Relaxed structures from a DFT study of these cases:
- Al on Ga's site with added F near the interface of amorphous SiO2 on amorphous InGaZnO4 (model 2)
- Al on Ga's site near the interface of amorphous SiO2 on amorphous InGaZnO4 (model 2)

They can include metastable forms and reference structures, such as a clean host or a free molecule. Learned potentials proposed many of the starting structures, and made any amorphous part.

A periodic cell (AlFGa19In20O150Si35Zn20, charge +1), relaxed in r2SCAN:
246
Lattice="11 0 0 0 11 0 0 0 26.7144" pbc="T T T"
O 6.959 1.472 0.147
In 8.367 5.79 0.085
O 3.495 9.089 0.145
In 10.951 9.064 0.08
Zn 8.993 1.194 0.238
O 7.218 3.97 0.536
Zn 10.707 3.542 0.624
O 6.689 6.924 0.745
Zn 5.852 0.185 0.929
O 6.755 9.499 0.92
O 9.701 10.582 1.021
Ga 2.504 10.552 1.091
Zn 2.623 7.604 1.232
O 9.695 7.856 1.322
Zn 2.34 2.579 1.739
O 3.902 6.28 1.686
O 4.19 0.094 1.762
O 9.511 2.45 1.81
O 1.418 9.203 1.816
O 0.99 4.103 2.041
O 9.028 5.362 2.106
O 1.579 0.882 2.15
In 8.443 9.265 2.289
Zn 10.649 6.593 2.373
Zn 10.514 0.76 2.452
In 7.846 3.47 2.591
In 5.673 6.688 2.574
O 3.495 3.371 2.997
O 1.426 6.867 2.977
In 2.772 5.277 3.176
O 6.539 2.05 3.358
Ga 4.498 10.315 3.425
O 7.399 7.683 3.468
O 6.686 5.104 3.647
Ga 1.566 8.626 3.642
O 8.854 10.861 3.574
In 10.989 3.631 3.796
Ga 8.422 6.019 3.84
O 3.47 8.816 3.752
O 6.274 10.223 3.811
Zn 4.769 2.446 4.059
Zn 1.847 0.842 4.224
O 0.11 1.663 4.267
O 3.77 0.678 4.444
Ga 7.285 0.726 4.439
O 9.085 4.1 4.422
O 4.366 6.298 4.398
O 9.985 6.798 4.43
O 0.824 10.038 4.609
O 1.454 4.661 5.127
Zn 6.776 8.71 5.127
Zn 10.015 0.165 5.163
Ga 5.646 5.204 5.326
Ga 3.651 7.747 5.452
O 1.714 7.819 5.593
O 8.559 1.393 5.691
O 4.486 3.699 5.684
O 6.065 1.086 6.139
In 0.138 6.325 6.103
O 6.565 6.79 6.12
O 4.936 9.027 6.075
Ga 2.684 3.674 6.205
O 8.136 9.64 6.173
O 2.34 1.851 6.329
In 4.227 0.117 6.435
O 6.952 4.258 6.387
In 8.949 3.287 6.46
Ga 0.994 9.489 6.45
O 10.894 10.979 6.944
O 3.93 6.639 6.98
O 9.434 5.326 7.092
Zn 5.96 2.789 7.205
O 2.556 10.059 7.24
Zn 7.689 0.414 7.266
Ga 7.653 5.835 7.284
Ga 0.862 1.451 7.401
O 10.799 2.963 7.485
O 10.725 8.375 7.473
Zn 5.488 7.729 7.56
Ga 8.904 8.876 7.615
O 2.615 4.186 8.005
O 0.96 6.121 8.113
O 7.806 2.261 8.196
Ga 2.877 6.136 8.358
O 8.095 7.417 8.396
O 4.729 0.289 8.477
Zn 0.531 4.303 8.645
O 8.186 10.131 8.854
O 5.148 3.063 9.049
O 7.04 5.24 8.989
In 3.514 9.659 9.05
O 1.664 1.418 9.096
Zn 3.199 2.618 9.149
Ga 0.493 7.773 9.16
O 2.362 7.874 9.294
O 5.244 8.467 9.297
O 4.202 5.982 9.72
Ga 8.534 2.667 9.816
Ga 8.592 6.057 9.793
Ga 5.526 4.694 9.914
In 5.617 1.218 10.088
O 9.913 1.481 10.073
Zn 9.622 10.604 10.094
O 10.26 6.893 10.214
O 9.069 4.325 10.45
In 6.977 8.871 10.357
O 0.142 9.369 10.351
Ga 0.617 1.953 10.503
O 0.786 3.789 10.639
F 3.28 3.825 10.781
O 3.67 1.247 10.989
O 3.384 10.8 10.957
O 7.326 2 11.113
Ga 4.045 7.148 11.157
O 7.91 7.096 11.178
O 5.995 10.537 11.339
O 8.612 9.736 11.613
O 5.971 4.769 11.698
In 1.51 10.119 11.704
Al 2.014 4.617 11.771
O 2.922 8.474 11.931
Zn 10.245 4.528 11.958
In 9.788 8.013 11.995
O 0.821 1.063 12.083
O 5.509 7.896 12.091
O 0.643 5.784 12.309
O 3.209 5.913 12.312
In 7.476 0.3 12.603
Zn 6.922 3.366 12.572
In 6.869 6.351 12.828
In 4.474 9.727 12.759
Zn 1.719 7.141 13.129
O 2.346 3.636 13.227
O 0.5 8.814 13.331
O 8.143 4.658 13.531
O 6.261 1.937 13.619
O 10.31 3.366 13.643
O 2.506 10.452 13.7
O 8.993 0.688 13.845
In 1.011 2.127 13.833
O 8.642 7.379 13.752
In 3.555 4.99 14.202
O 5.755 10.546 14.158
O 5.408 6.033 14.384
Si 1.253 9.791 14.474
Si 9.18 4.005 14.635
Si 5.694 1.035 14.835
O 0.233 10.992 14.891
O 2.323 6.528 15.037
Si 9.591 10.944 15.108
Si 8.42 7.984 15.247
O 4.199 1.487 15.264
O 9.097 9.43 15.271
O 8.3 2.979 15.508
O 6.804 7.986 15.471
O 4.236 8.175 15.548
Si 5.471 7.118 15.614
O 1.736 2.478 15.658
O 9.895 4.954 15.759
O 1.667 8.954 15.771
Si 2.721 7.756 16.034
O 3.979 3.959 16.128
O 6.646 1.092 16.151
Si 3.227 2.407 16.159
O 9.271 0.726 16.48
O 8.98 7.19 16.519
Si 8.054 1.787 16.565
O 5.295 6.175 16.921
Si 9.463 5.77 17.107
Si 4.766 4.723 17.41
O 2.754 7.516 17.61
O 3.187 1.972 17.69
O 5.982 3.813 17.886
O 8.283 5.009 17.908
O 8.067 2.358 18.07
O 10.616 6.092 18.186
O 0.774 0.797 18.393
Si 7.467 3.774 18.557
O 3.704 4.875 18.588
Si 2.033 1.784 18.804
Si 2.666 7.931 19.177
O 9.871 9.792 19.244
O 1.416 3.203 19.266
O 3.077 9.467 19.445
Si 10.884 0.049 19.548
Si 10.927 6.562 19.718
O 1.181 7.571 19.669
O 2.904 1.09 19.98
O 3.679 7.038 20.042
Si 3.867 5.447 20.111
O 7.441 3.828 20.164
O 9.984 1.149 20.348
O 9.758 7.445 20.431
Si 2.594 10.598 20.516
O 0.237 5.201 20.557
O 5.351 5.242 20.626
Si 9.324 9.002 20.604
O 0.998 10.463 20.579
Si 1.329 4.003 20.676
O 2.765 4.69 21.004
O 7.732 9.049 20.969
Si 6.531 4.449 21.364
Si 9.425 0.608 21.782
O 1.036 2.888 21.806
O 9.858 9.998 21.829
O 7.801 0.553 21.861
O 3.202 10.48 21.978
O 5.843 3.288 22.248
O 7.351 5.493 22.247
Si 7.26 10.034 22.207
O 5.667 9.911 22.299
O 10.052 1.55 22.93
Si 4.414 10.631 23.013
Si 0.473 2.294 23.191
O 4.869 1.134 23.37
O 9.603 4.999 23.415
O 8.81 7.426 23.379
Si 8.251 5.902 23.524
Si 5.283 2.666 23.612
O 7.848 9.764 23.702
O 1.377 1.242 24.047
O 3.922 3.385 24.188
O 0.469 3.508 24.242
O 0.913 6.04 24.289
Si 8.858 8.692 24.39
O 3.903 9.946 24.374
Si 10.761 4.918 24.511
O 6.435 2.859 24.75
O 3.183 7.386 24.813
O 7.529 5.662 24.921
O 10.293 9.202 24.853
Si 2.026 6.409 25.404
Si 3.98 8.69 25.375
O 5.558 8.336 25.463
Si 1.178 1.301 25.669
Si 3.436 3.554 25.72
O 8.139 8.217 25.798
O 2.728 4.992 25.921
O 10.212 4.934 26.062
O 10.757 1.865 26.209
O 2.353 2.395 26.273
O 1.491 10.835 26.267
Si 6.342 2.935 26.37
O 1.265 7.178 26.607
Si 6.717 8.271 26.554
O 4.736 3.207 26.673

A periodic cell (AlFGa19In20O150Si35Zn20, charge +1), relaxed in HSE06:
246
Lattice="11 0 0 0 11 0 0 0 26.7144" pbc="T T T"
In 8.347 5.684 0.042
O 6.951 1.409 0.135
In 10.993 9.042 0.062
O 3.537 9.064 0.12
Zn 9.007 1.151 0.194
O 7.223 3.899 0.536
Zn 10.714 3.508 0.609
O 6.736 6.867 0.736
Zn 5.862 0.086 0.887
O 6.808 9.431 0.911
O 9.74 10.558 0.977
Ga 2.545 10.53 1.077
Zn 2.684 7.579 1.213
O 9.79 7.868 1.352
Zn 2.341 2.59 1.706
O 3.985 6.277 1.712
O 4.226 0.039 1.777
O 9.507 2.4 1.756
O 1.471 9.183 1.803
O 0.984 4.09 2.025
O 1.623 0.87 2.122
O 9.057 5.337 2.062
Zn 10.734 6.531 2.309
In 8.516 9.245 2.256
Zn 10.552 0.759 2.409
In 7.908 3.442 2.587
In 5.752 6.671 2.584
O 1.504 6.838 2.946
O 3.486 3.352 2.996
In 2.868 5.283 3.192
O 6.607 2.053 3.399
O 7.473 7.662 3.454
Ga 4.553 10.293 3.452
O 8.932 10.832 3.535
O 6.77 5.093 3.646
Ga 1.629 8.598 3.622
O 3.525 8.793 3.738
In 0.093 3.637 3.826
Ga 8.505 6.006 3.797
O 6.341 10.22 3.782
Zn 4.807 2.429 4.018
Zn 1.909 0.798 4.168
O 0.192 1.666 4.247
Ga 7.37 0.685 4.395
O 9.166 4.06 4.387
O 4.446 6.285 4.421
O 10.08 6.709 4.417
O 3.83 0.653 4.479
O 0.902 10.018 4.599
Zn 10.105 0.149 5.135
O 1.544 4.662 5.113
Zn 6.87 8.703 5.107
Ga 5.747 5.17 5.317
Ga 3.711 7.744 5.451
O 1.777 7.805 5.544
O 8.613 1.348 5.646
O 4.582 3.686 5.605
O 5.025 9.03 5.988
In 0.259 6.36 6.099
O 6.631 6.732 6.147
O 8.278 9.579 6.124
Ga 2.787 3.664 6.155
O 6.142 0.997 6.255
O 2.437 1.851 6.41
In 9.01 3.246 6.387
O 7.052 4.233 6.408
Ga 1.081 9.505 6.445
In 4.29 0.085 6.476
O 0.013 0.012 6.92
O 3.93 6.73 7.039
O 9.543 5.327 7.114
O 2.679 9.915 7.248
Zn 7.83 0.378 7.255
Zn 6.132 2.723 7.256
Ga 7.722 5.796 7.328
Ga 0.899 1.52 7.437
O 10.846 3.021 7.414
O 10.857 8.35 7.444
Zn 5.545 7.752 7.5
Ga 9.036 8.837 7.577
O 2.853 4.15 7.921
O 7.997 2.271 8.143
O 1.054 6.12 8.188
Ga 2.958 5.976 8.367
O 8.177 7.409 8.363
O 4.444 0.558 8.572
Zn 10.89 4.571 8.584
Zn 3.367 2.436 8.771
O 8.363 10.123 8.79
O 1.681 1.522 9.131
O 5.339 3.049 9.053
O 7.144 5.248 9.064
O 5.398 8.7 9.104
In 3.548 9.681 9.118
Ga 0.622 7.84 9.223
O 2.534 7.807 9.566
Ga 8.617 2.698 9.797
O 4.18 5.868 9.806
Ga 8.662 6.187 9.824
Ga 5.599 4.687 9.938
O 0.486 9.602 10.04
Zn 9.807 10.592 10.034
O 9.981 1.522 10.137
O 9.456 4.401 10.141
O 10.273 7.102 10.222
In 7.084 8.954 10.248
In 5.538 1.279 10.257
Ga 0.684 1.994 10.569
F 3.636 3.377 10.796
O 0.972 3.784 11.006
O 7.386 2.12 11.094
Ga 3.661 7.12 11.147
O 3.453 10.55 11.134
O 7.82 7.136 11.183
O 3.7 0.969 11.257
O 6.149 10.55 11.259
O 8.76 9.73 11.542
Al 2.496 4.119 11.778
O 5.933 4.746 11.751
In 1.445 10.075 11.798
Zn 10.438 4.658 11.967
O 5.206 7.844 12.006
O 0.865 1.062 12.136
O 2.882 5.759 12.268
In 9.61 7.936 12.258
O 2.643 8.323 12.255
In 7.572 0.315 12.51
Zn 6.939 3.38 12.661
O 10.738 6.314 12.826
In 6.654 6.416 12.79
In 4.315 9.559 12.946
Zn 1.417 7.062 13.213
O 2.572 3.463 13.381
O 0.288 9.03 13.372
O 6.239 1.841 13.514
O 8.102 4.711 13.542
O 10.329 3.431 13.646
O 8.132 7.572 13.84
O 2.425 10.457 13.841
O 8.958 0.657 13.878
In 0.955 2.105 13.896
O 5.63 10.5 14.168
In 3.454 5.07 14.306
O 5.272 6.168 14.441
Si 1.119 9.84 14.546
Si 9.166 4.067 14.614
Si 5.628 1.011 14.765
O 0.153 0.057 15.034
O 2.158 6.502 15.088
O 4.167 1.552 15.213
Si 9.51 10.948 15.182
Si 8.151 8.079 15.376
O 8.979 9.45 15.375
O 8.296 3.003 15.468
O 4.021 8.213 15.569
O 1.671 2.482 15.71
Si 5.294 7.21 15.72
O 9.858 4.99 15.77
O 6.58 8.141 15.797
O 1.44 8.905 15.809
O 6.584 1.135 16.074
Si 3.182 2.406 16.149
Si 2.526 7.753 16.072
O 3.883 3.982 16.173
O 9.166 0.753 16.525
Si 7.973 1.832 16.527
O 8.816 7.178 16.512
O 5.079 6.223 16.975
Si 9.4 5.805 17.099
Si 4.66 4.739 17.451
O 2.603 7.496 17.64
O 3.178 1.925 17.669
O 5.937 3.894 17.851
O 8.269 5.022 17.939
O 7.957 2.388 18.036
O 10.566 6.176 18.15
O 0.769 0.773 18.411
Si 7.404 3.808 18.54
O 3.651 4.82 18.674
Si 2.037 1.755 18.798
Si 2.599 7.907 19.209
O 9.887 9.77 19.249
O 1.427 3.173 19.264
O 3.014 9.442 19.452
Si 10.876 0.04 19.565
Si 10.869 6.544 19.708
O 1.145 7.522 19.758
O 2.916 1.063 19.968
O 3.657 7.032 20.033
O 7.356 3.844 20.14
Si 3.803 5.442 20.173
O 9.949 1.127 20.347
O 9.709 7.425 20.43
O 0.139 5.14 20.484
Si 2.58 10.588 20.524
Si 9.309 8.987 20.594
O 0.984 10.492 20.621
Si 1.267 3.984 20.657
O 5.26 5.231 20.746
O 2.656 4.732 21.043
O 7.72 9.045 20.951
Si 6.495 4.437 21.378
Si 9.411 0.584 21.785
O 0.984 2.867 21.785
O 9.839 9.975 21.823
O 7.792 0.53 21.885
O 3.215 10.458 21.971
O 7.359 5.47 22.229
Si 7.268 10.005 22.21
O 5.877 3.24 22.258
O 5.678 9.877 22.296
O 10.045 1.513 22.936
Si 4.427 10.597 23.002
Si 0.46 2.268 23.179
O 4.877 1.096 23.373
O 9.618 4.984 23.402
O 8.821 7.393 23.365
Si 8.26 5.874 23.501
Si 5.304 2.621 23.611
O 7.861 9.72 23.701
O 1.384 1.226 24.024
O 3.951 3.355 24.175
O 0.466 3.481 24.228
O 0.936 6.004 24.288
Si 8.881 8.652 24.379
O 3.935 9.898 24.359
Si 10.774 4.895 24.497
O 6.449 2.804 24.754
O 3.217 7.349 24.793
O 10.312 9.156 24.846
O 7.528 5.619 24.886
Si 2.059 6.379 25.387
Si 4.018 8.647 25.357
O 5.592 8.286 25.466
Si 1.203 1.28 25.646
Si 3.46 3.527 25.699
O 8.177 8.158 25.787
O 2.77 4.969 25.904
O 10.216 4.907 26.042
O 10.786 1.835 26.189
O 2.369 2.383 26.247
O 1.537 10.823 26.25
Si 6.344 2.869 26.369
Si 6.76 8.21 26.543
O 1.316 7.15 26.595
O 4.746 3.165 26.662

A periodic cell (AlFGa19In20O150Si35Zn20, charge +1), relaxed in HSE06:
246
Lattice="11 0 0 0 11 0 0 0 26.7144" pbc="T T T"
In 0.001 9.051 0.035
O 3.479 9.124 0.016
In 8.354 5.778 0.074
Zn 8.999 1.168 0.203
O 6.953 1.457 0.163
Zn 10.687 3.533 0.625
O 7.209 3.965 0.564
O 6.665 6.925 0.708
Zn 5.853 0.144 0.917
O 6.791 9.482 0.898
O 9.74 10.557 0.955
Ga 2.538 10.545 1.075
Zn 2.693 7.613 1.189
O 9.773 7.838 1.282
Zn 2.325 2.614 1.716
O 3.972 6.315 1.717
O 4.216 0.029 1.793
O 9.492 2.404 1.767
O 1.483 9.187 1.802
O 0.96 4.096 2.034
O 1.617 0.884 2.122
O 9.049 5.369 2.071
In 8.519 9.236 2.209
Zn 10.74 6.556 2.31
Zn 10.562 0.765 2.402
In 7.905 3.487 2.586
In 5.74 6.705 2.593
O 3.52 3.384 2.941
O 1.502 6.854 2.959
In 2.878 5.303 3.211
O 6.613 2.066 3.369
O 7.473 7.699 3.437
Ga 4.556 10.324 3.494
O 8.985 10.815 3.506
Ga 1.664 8.613 3.636
O 6.771 5.127 3.665
O 3.554 8.809 3.735
Ga 8.493 6.037 3.81
O 6.356 10.261 3.788
In 0.095 3.645 3.851
Zn 4.809 2.455 4.014
Zn 1.913 0.803 4.168
Ga 7.451 0.694 4.277
O 0.193 1.671 4.255
O 9.16 4.085 4.391
O 4.461 6.325 4.43
O 10.074 6.75 4.394
O 3.834 0.688 4.508
O 0.922 10.037 4.611
O 1.569 4.666 5.086
Zn 6.862 8.738 5.111
Zn 10.108 0.174 5.161
Ga 5.741 5.2 5.346
O 4.564 3.727 5.545
O 1.815 7.84 5.543
Ga 3.735 7.764 5.488
O 8.56 1.358 5.62
In 0.263 6.399 6.05
O 5.024 9.074 6.002
O 6.672 6.767 6.148
O 8.27 9.61 6.127
Ga 2.808 3.69 6.166
In 8.974 3.271 6.385
O 6.071 1.058 6.451
O 2.462 1.867 6.452
O 7.013 4.26 6.47
Ga 1.102 9.534 6.465
In 4.229 0.181 6.567
O 0.026 0.047 6.93
O 9.518 5.35 7.108
O 3.99 6.72 7.071
Zn 7.779 0.387 7.248
O 10.853 3.071 7.323
O 2.69 9.938 7.302
Ga 0.889 1.571 7.438
Zn 6.162 2.759 7.403
Ga 7.727 5.83 7.363
O 10.846 8.381 7.406
Zn 5.577 7.797 7.496
Ga 9.04 8.854 7.566
O 2.919 4.181 7.916
O 1.041 6.153 8.012
O 8.079 2.292 8.171
Ga 2.956 6.007 8.413
O 8.193 7.446 8.413
Zn 10.924 4.603 8.517
O 4.353 0.617 8.747
Zn 3.376 2.492 8.839
O 8.4 10.154 8.789
O 7.21 5.259 9.119
O 5.475 8.726 9.111
O 1.587 1.678 9.15
O 5.379 3.078 9.17
Ga 0.646 7.781 9.17
In 3.569 9.613 9.176
O 2.553 7.691 9.476
Ga 8.685 2.675 9.836
O 4.156 5.75 9.939
Ga 8.706 6.189 9.874
Ga 5.679 4.697 10.014
O 0.561 9.537 9.975
Zn 9.913 10.525 9.983
O 9.555 4.362 10.192
F 1.592 4.965 10.181
O 10.307 7.092 10.243
In 7.166 8.975 10.223
O 9.976 1.447 10.298
In 5.481 1.266 10.392
Ga 0.728 1.759 10.716
O 3.317 2.776 10.921
O 7.445 2.126 11.143
O 3.47 10.27 11.118
O 7.839 7.15 11.237
Ga 3.637 6.954 11.269
Al 2.354 4.123 11.449
O 6.219 10.553 11.378
O 8.838 9.716 11.523
O 4.348 2.288 11.82
O 6.008 4.79 11.812
In 1.58 9.739 11.777
O 0.876 3.272 11.89
Zn 10.336 4.55 12.076
O 5.127 7.756 12.112
O 0.911 0.677 12.174
O 2.361 7.837 12.215
In 9.625 7.916 12.293
In 7.827 0.398 12.427
O 3.016 5.31 12.5
Zn 6.807 3.334 12.72
In 4.548 9.679 12.775
O 10.59 6.206 12.925
In 6.689 6.442 12.887
Zn 1.234 6.92 13.453
O 0.305 8.932 13.511
O 6.485 1.697 13.648
In 0.663 1.994 13.718
O 7.986 4.728 13.675
O 9.271 0.643 13.807
O 2.609 10.162 13.829
O 10.159 3.375 13.857
O 8.159 7.658 13.921
O 5.717 10.358 14.286
In 3.522 5.089 14.418
O 2.369 3.037 14.572
O 5.325 6.208 14.568
Si 1.261 9.753 14.572
Si 9.019 4.092 14.763
Si 5.82 0.847 14.865
O 0.37 0.072 15.059
O 2.171 6.457 15.212
Si 9.689 10.974 15.187
O 4.373 1.445 15.331
Si 8.205 8.151 15.463
O 9.036 9.538 15.471
O 8.106 3.071 15.625
Si 3.289 2.498 15.799
O 4.064 8.145 15.845
O 9.796 4.987 15.886
Si 5.377 7.208 15.876
O 6.647 8.164 15.938
O 1.496 8.889 15.914
O 6.755 0.935 16.201
O 4.097 3.949 16.168
Si 2.544 7.707 16.214
O 9.378 0.913 16.448
Si 8.051 1.809 16.618
O 8.896 7.241 16.589
O 2.396 2.043 17.026
O 5.269 6.156 17.108
Si 9.388 5.842 17.203
Si 4.802 4.674 17.512
O 2.512 7.375 17.77
O 6.005 3.759 17.98
O 8.257 5.045 18.043
O 8.09 2.345 18.138
O 10.574 6.17 18.246
O 0.504 0.739 18.288
Si 1.781 1.734 18.486
Si 7.493 3.756 18.639
O 3.678 4.718 18.637
O 1.311 3.106 19.19
Si 2.583 7.819 19.326
O 9.872 9.689 19.296
O 2.921 0.978 19.358
O 3.056 9.341 19.529
Si 10.796 0.013 19.556
Si 10.869 6.5 19.813
O 1.135 7.491 19.928
O 3.641 6.898 20.099
O 7.458 3.788 20.241
Si 3.808 5.307 20.158
Si 2.631 10.692 20.317
O 9.878 1.087 20.353
O 0.145 5.069 20.536
O 9.694 7.366 20.525
O 1.04 10.615 20.526
Si 1.24 3.871 20.621
O 5.277 5.088 20.7
Si 9.302 8.932 20.657
O 2.665 4.551 20.988
O 7.712 9.007 20.988
Si 6.51 4.369 21.421
O 0.972 2.74 21.736
O 3.332 10.898 21.737
Si 9.379 0.553 21.803
O 9.861 9.956 21.842
O 7.762 0.5 21.878
O 5.627 9.873 22.242
Si 7.219 9.987 22.21
O 5.885 3.16 22.28
O 7.281 5.456 22.291
O 10.009 1.49 22.946
Si 4.396 10.657 22.919
Si 0.435 2.233 23.166
O 9.583 5.003 23.404
O 8.77 7.405 23.364
O 4.958 1.039 23.532
Si 8.223 5.883 23.53
Si 5.331 2.595 23.667
O 7.816 9.728 23.7
O 1.357 1.213 24.033
O 3.75 9.805 24.12
O 3.957 3.326 24.183
O 0.443 3.487 24.161
O 0.922 5.997 24.284
Si 8.841 8.664 24.378
Si 10.751 4.892 24.486
O 6.475 2.864 24.787
O 3.231 7.308 24.78
O 10.281 9.156 24.829
O 7.518 5.65 24.93
Si 3.96 8.68 25.26
Si 2.053 6.366 25.378
O 5.559 8.43 25.41
Si 1.176 1.292 25.654
Si 3.455 3.517 25.705
O 8.13 8.191 25.783
O 2.752 4.953 25.897
O 10.198 4.907 26.031
O 10.764 1.87 26.18
O 2.36 2.374 26.244
O 1.487 10.835 26.265
Si 6.349 2.92 26.402
Si 6.7 8.272 26.518
O 1.321 7.161 26.579
O 4.739 3.176 26.672

A periodic cell (AlFGa19In20O150Si35Zn20, charge -1), relaxed in HSE06:
246
Lattice="11 0 0 0 11 0 0 0 26.7144" pbc="T T T"
In 8.325 5.664 0.029
O 6.939 1.377 0.121
In 0 9.042 0.087
O 3.533 9.069 0.13
Zn 9.004 1.137 0.204
O 7.22 3.87 0.504
Zn 10.693 3.504 0.627
O 6.708 6.85 0.72
O 6.832 9.425 0.904
Zn 5.881 0.081 0.97
O 9.748 10.553 0.982
Ga 2.545 10.543 1.118
Zn 2.682 7.582 1.236
O 9.791 7.868 1.362
O 9.476 2.385 1.731
Zn 2.319 2.588 1.742
O 3.984 6.269 1.701
O 4.23 0.025 1.816
O 1.461 9.189 1.807
O 0.96 4.079 2.033
O 9.04 5.326 2.032
O 1.632 0.871 2.158
Zn 10.729 6.527 2.324
In 8.519 9.241 2.28
Zn 10.549 0.763 2.439
In 7.894 3.426 2.589
In 5.745 6.664 2.59
O 3.525 3.369 2.947
O 1.514 6.846 2.926
In 2.875 5.286 3.212
O 6.598 2.031 3.395
O 7.476 7.647 3.44
Ga 4.557 10.283 3.508
O 8.928 10.838 3.53
O 6.762 5.08 3.634
Ga 1.627 8.603 3.637
O 3.525 8.779 3.71
Ga 8.5 5.984 3.788
O 6.362 10.213 3.755
In 0.096 3.646 3.864
Zn 4.795 2.423 4.025
O 0.146 1.663 4.217
Zn 1.905 0.848 4.295
Ga 7.354 0.681 4.438
O 9.146 4.058 4.358
O 4.46 6.295 4.404
O 10.092 6.686 4.376
O 3.86 0.647 4.527
O 0.914 10.03 4.612
O 1.563 4.682 5.072
Zn 6.894 8.695 5.115
Zn 10.075 0.107 5.155
Ga 5.739 5.168 5.329
Ga 3.718 7.751 5.441
O 1.786 7.809 5.524
O 4.551 3.7 5.567
O 8.618 1.353 5.653
O 5.032 9.045 5.936
Ga 2.773 3.662 6.15
In 0.242 6.393 6.109
O 6.641 6.741 6.129
O 8.343 9.562 6.067
O 6.175 0.983 6.269
O 2.334 1.859 6.255
In 9.005 3.263 6.385
O 7.037 4.238 6.401
Ga 1.099 9.521 6.467
In 4.32 0.097 6.557
O 0.016 0.019 6.914
O 9.546 5.334 7.046
O 3.953 6.714 7
Zn 7.869 0.42 7.316
Zn 6.171 2.709 7.314
O 10.87 3.062 7.338
Ga 7.742 5.815 7.32
O 2.706 9.905 7.262
Ga 0.888 1.544 7.412
O 10.871 8.358 7.421
Zn 5.545 7.767 7.479
Ga 9.04 8.856 7.578
O 2.81 4.168 7.896
O 8.062 2.318 8.136
O 1.041 6.12 8.141
O 8.224 7.402 8.338
Ga 2.955 6.011 8.352
O 4.376 0.666 8.622
Zn 10.91 4.562 8.579
O 8.388 10.152 8.755
Zn 3.316 2.594 8.943
O 5.378 3.099 9.016
O 5.449 8.846 8.98
O 1.629 1.546 9.091
O 7.219 5.254 9.05
Ga 0.649 7.849 9.219
In 3.545 9.729 9.186
O 2.555 7.753 9.504
O 4.224 5.836 9.733
Ga 8.582 2.737 9.837
Ga 8.707 6.208 9.833
Ga 5.667 4.686 9.91
O 0.51 9.606 10.016
Zn 9.82 10.579 10.02
O 9.524 4.41 10.115
O 9.934 1.529 10.208
O 10.319 7.108 10.226
In 6.956 8.95 10.366
In 5.243 1.395 10.472
Ga 0.668 2.004 10.567
O 3.7 2.749 10.924
O 1.085 3.774 10.978
O 7.317 2.201 11.09
Ga 3.713 7.042 11.12
O 3.456 10.572 11.067
O 7.888 7.143 11.205
O 6.083 10.669 11.304
O 8.702 9.74 11.496
O 5.985 4.808 11.697
O 5.319 7.914 11.735
Al 2.692 3.876 11.762
In 1.548 10.081 11.757
Zn 10.581 4.668 11.943
O 0.909 1.071 12.117
O 3.047 5.595 12.182
O 2.705 8.209 12.247
In 9.647 7.957 12.276
In 7.686 0.467 12.357
In 4.379 9.607 12.732
O 10.795 6.32 12.831
In 6.695 6.428 12.803
Zn 6.715 3.425 12.856
Zn 1.531 6.939 13.177
O 0.263 9.069 13.265
O 6.193 1.654 13.421
O 2.521 3.46 13.445
O 8.107 4.767 13.519
O 10.319 3.443 13.614
O 8.995 0.643 13.839
O 2.418 10.403 13.798
In 0.947 2.117 13.887
O 8.132 7.639 13.866
In 3.66 5.039 14.235
F 5.459 4.075 14.32
O 5.187 6.664 14.271
O 5.455 10.38 14.26
Si 1.102 9.802 14.48
Si 9.149 4.084 14.565
Si 5.57 0.915 14.736
O 0.166 0.019 15.026
O 2.32 6.492 15.036
O 4.157 1.56 15.221
Si 9.531 10.962 15.159
O 8.249 3.005 15.381
Si 8.149 8.122 15.409
O 8.989 9.482 15.431
Si 5.264 7.386 15.718
O 1.36 8.812 15.725
O 1.604 2.34 15.751
O 9.839 4.953 15.776
O 3.989 8.371 15.847
O 6.615 8.207 15.939
O 6.589 1.08 16.005
Si 3.132 2.382 16.139
Si 2.508 7.738 16.069
O 3.69 3.981 16.237
Si 7.944 1.837 16.445
O 9.186 0.813 16.48
O 8.861 7.188 16.499
O 5.047 6.184 16.805
Si 9.373 5.792 17.08
Si 4.594 4.749 17.377
O 2.425 7.419 17.644
O 3.167 1.87 17.667
O 5.87 3.893 17.787
O 8.204 5.043 17.909
O 7.904 2.404 17.959
O 10.519 6.125 18.177
O 0.744 0.753 18.432
Si 7.331 3.813 18.464
O 3.675 4.876 18.676
Si 2.03 1.729 18.784
Si 2.512 7.881 19.185
O 1.429 3.154 19.261
O 9.873 9.744 19.273
O 2.914 9.429 19.403
Si 10.851 0.026 19.578
Si 10.823 6.504 19.723
O 1.087 7.495 19.817
O 2.891 1.04 19.978
O 3.609 7.065 20.029
O 7.265 3.841 20.075
Si 3.792 5.478 20.168
O 9.908 1.103 20.357
O 9.66 7.391 20.447
O 0.112 5.101 20.503
Si 2.544 10.561 20.508
Si 1.268 3.968 20.648
Si 9.289 8.96 20.61
O 0.949 10.498 20.66
O 5.231 5.295 20.807
O 2.645 4.74 21.027
O 7.7 9.035 20.972
Si 6.47 4.44 21.347
Si 9.401 0.564 21.804
O 0.999 2.847 21.783
O 9.816 9.95 21.845
O 7.783 0.516 21.93
O 3.214 10.385 21.939
O 5.857 3.244 22.24
O 7.396 5.427 22.193
Si 7.263 9.987 22.241
O 5.675 9.857 22.331
O 10.054 1.498 22.94
Si 4.402 10.579 22.99
Si 0.472 2.254 23.177
O 4.825 1.096 23.315
O 9.641 4.972 23.391
O 8.818 7.37 23.36
Si 8.271 5.842 23.479
Si 5.281 2.609 23.585
O 7.86 9.691 23.727
O 1.387 1.21 24.03
O 3.94 3.351 24.167
O 0.484 3.474 24.219
O 0.948 5.997 24.294
Si 8.883 8.616 24.391
O 3.91 9.904 24.359
Si 10.787 4.884 24.498
O 6.43 2.753 24.729
O 3.226 7.353 24.8
O 7.527 5.575 24.856
O 10.313 9.119 24.861
Si 2.069 6.379 25.395
Si 4.013 8.659 25.37
O 5.593 8.313 25.463
Si 1.204 1.277 25.655
Si 3.457 3.519 25.697
O 8.172 8.104 25.786
O 2.782 4.968 25.9
O 10.212 4.895 26.032
O 10.781 1.833 26.177
O 2.362 2.385 26.241
Si 6.339 2.834 26.35
O 1.544 10.828 26.27
Si 6.757 8.203 26.547
O 4.746 3.147 26.644
O 1.324 7.149 26.596
